Relaxed structures: Pmmn CuTe(001) on R-3m B(10-11)

7 cells of CuTe(001) on 4 of B(10-11), with [120] along [1-321]; the film is strained by +0.0% and −3.3% in the plane and +1.1% along its normal. The learned potential PET-MAD placed the film on the substrate, for up to three pairs of terminations. DFT then relaxed up to 6 Å on each side of the interface, with the rest of the substrate held and the rest of the film rigid, and the same atoms of each slab alone.

The strained slab of Pmmn CuTe(001) alone (28 Cu and 28 Te atoms), relaxed in r2SCAN+rVV10:
56
Lattice="-7.344 4.4025 0 -4.896 -8.805 0 0 0 24" pbc="T T F"
Te -4.896 -7.343 6.495
Te -7.344 -4.198 6.495
Te -4.896 -2.311 6.495
Te -9.792 -1.053 6.495
Te -2.448 -0.424 6.495
Te -7.344 0.834 6.495
Te -4.896 2.72 6.495
Cu -6.119 -5.77 8.15
Cu -11.015 -4.512 8.15
Cu -3.671 -3.883 8.15
Cu -8.567 -2.625 8.15
Cu -1.223 -1.996 8.15
Cu -6.119 -0.738 8.15
Cu -3.671 1.149 8.15
Cu -3.671 -6.399 8.737
Cu -8.568 -5.141 8.737
Cu -6.119 -3.254 8.737
Cu -3.671 -1.367 8.737
Cu -8.568 -0.109 8.737
Cu -1.224 0.52 8.737
Cu -6.119 1.777 8.737
Te -7.345 -6.714 10.384
Te -4.897 -4.827 10.384
Te -9.793 -3.569 10.384
Te -2.449 -2.94 10.384
Te -7.345 -1.682 10.384
Te -4.897 0.204 10.384
Te -7.345 3.349 10.384
Te -4.903 -7.336 13.561
Te -7.351 -4.192 13.561
Te -4.903 -2.305 13.561
Te -9.799 -1.047 13.561
Te -2.455 -0.418 13.561
Te -7.351 0.84 13.561
Te -4.903 2.727 13.561
Cu -6.113 -5.755 15.208
Cu -11.009 -4.497 15.208
Cu -3.665 -3.868 15.208
Cu -8.561 -2.61 15.208
Cu -1.217 -1.981 15.208
Cu -6.113 -0.723 15.208
Cu -3.665 1.163 15.208
Cu -3.671 -6.391 15.806
Cu -8.567 -5.133 15.806
Cu -6.119 -3.246 15.806
Cu -3.671 -1.359 15.806
Cu -8.567 -0.102 15.806
Cu -1.223 0.527 15.806
Cu -6.119 1.785 15.806
Te -7.351 -6.708 17.46
Te -4.903 -4.821 17.46
Te -9.799 -3.563 17.46
Te -2.455 -2.934 17.46
Te -7.351 -1.677 17.46
Te -4.903 0.21 17.46
Te -7.351 3.355 17.46
